Relaxed surfaces of Pt2Ru3 (R3m)

Miller indices refer to the conventional cell with roughly a = 2.7 Å, c = 33.1 Å. A slab's termination, or an adsorbate's site, needn't be the most stable one. Unless it was free, the lattice is the bulk crystal's, which may come from another functional.

A (0001) slab (Pt2Ru3), relaxed in r2SCAN:
5
Lattice="2.7276 0 0 -1.3638 2.3622 0 0 0 23.0629" pbc="T T F"
Pt 0 0 7.211
Ru 0 1.575 9.477
Ru 0 0 11.527
Ru 0 1.575 13.577
Pt 0 0 15.844
